Relaxed crystal structures

CaBe2N2 (I4/mcm), relaxed in r2SCAN:
{"group": "I4/mcm", "cell": {"a": 5.534, "c": 6.843}, "sites": [["Ca", "4a", 0, 0, 0.25], ["Be", "8h", 0.1259, 0.6259, 0], ["N", "8h", 0.3305, 0.8305, 0]]}

KBePO4 (Pna21), relaxed in r2SCAN:
{"group": "Pna2_1", "cell": {"a": 8.342, "b": 8.503, "c": 4.93}, "sites": [["K", "4a", 0.0019, 0.2133, 0], ["Be", "4a", 0.1836, 0.4113, 0.5112], ["P", "4a", 0.191, 0.5813, 0.0126], ["O", "4a", 0.009, 0.5914, 0.0126], ["O", "4a", 0.241, 0.2388, 0.6096], ["O", "4a", 0.2474, 0.043, 0.2255], ["O", "4a", 0.2486, 0.4513, 0.2085]]}

BeSiN2 (Pna21), relaxed in r2SCAN:
{"group": "Pna2_1", "cell": {"a": 4.971, "b": 5.741, "c": 4.673}, "sites": [["Be", "4a", 0.083, 0.1253, 0], ["Si", "4a", 0.0851, 0.6251, -0.0003], ["N", "4a", 0.0847, 0.1281, 0.3795], ["N", "4a", 0.0791, 0.6221, 0.374]]}

SrBe3O4 (P-62c), relaxed in r2SCAN:
{"group": "P-62c", "cell": {"a": 4.587, "c": 8.917}, "sites": [["Sr", "2c", "1/3", "2/3", 0.25], ["Be", "2a", 0, 0, 0], ["Be", "4f", "1/3", "2/3", 0.5711], ["O", "2d", "2/3", "1/3", 0.25], ["O", "6g", 0.3344, 0, 0]]}

BaBe(PO4)F (Cc), relaxed in r2SCAN:
{"group": "Cc", "cell": {"a": 6.888, "b": 6.891, "c": 9.053, "beta": 111.98}, "sites": [["Ba", "4a", 0, 0.1255, 0], ["Be", "4a", 0.0933, 0.3831, 0.6643], ["P", "4a", 0.4303, 0.1362, 0.8349], ["O", "4a", 0.0075, 0.4354, 0.8029], ["O", "4a", 0.0871, 0.2067, 0.3406], ["O", "4a", 0.2148, 0.1767, 0.7023], ["O", "4a", 0.3985, 0.1256, 0.9951], ["F", "4a", 0.2468, 0.4558, 0.153]]}

Li2BeSiO4 (C2221), relaxed in r2SCAN:
{"group": "C222_1", "cell": {"a": 6.842, "b": 6.903, "c": 6.091}, "sites": [["Li", "4a", 0.1819, 0, 0], ["Li", "4b", 0, 0.3035, 0.25], ["Be", "4a", 0.8193, 0, 0], ["Si", "4b", 0, 0.68, 0.25], ["O", "8c", 0.0307, 0.1861, 0.5332], ["O", "8c", 0.1868, 0.466, 0.7808]]}

Be2(BO3)F (R-3c), relaxed in r2SCAN:
{"group": "R-3c", "cell": {"a": 4.438, "c": 24.951}, "sites": [["Be", "12c", 0, 0, 0.0629], ["B", "6a", 0, 0, 0.25], ["O", "18e", 0.3087, 0, 0.25], ["F", "6b", 0, 0, 0]]}

KBe2(BO3)F2 (R-3c), relaxed in r2SCAN:
{"group": "R-3c", "cell": {"a": 4.425, "c": 37.071}, "sites": [["K", "6b", 0, 0, 0], ["Be", "12c", 0, 0, 0.0988], ["B", "6a", 0, 0, 0.25], ["O", "18e", 0.3094, 0, 0.25], ["F", "12c", 0, 0, 0.1398]]}

K2BeF4 (Pnma), relaxed in r2SCAN:
{"group": "Pnma", "cell": {"a": 7.286, "b": 5.614, "c": 9.802}, "sites": [["K", "4c", 0.0143, 0.25, 0.1906], ["K", "4c", 0.3424, 0.25, 0.9075], ["Be", "4c", 0.2656, 0.25, 0.5799], ["F", "4c", 0.1919, 0.25, 0.4307], ["F", "4c", 0.4772, 0.25, 0.5856], ["F", "8d", 0.1893, 0.0252, 0.6517]]}
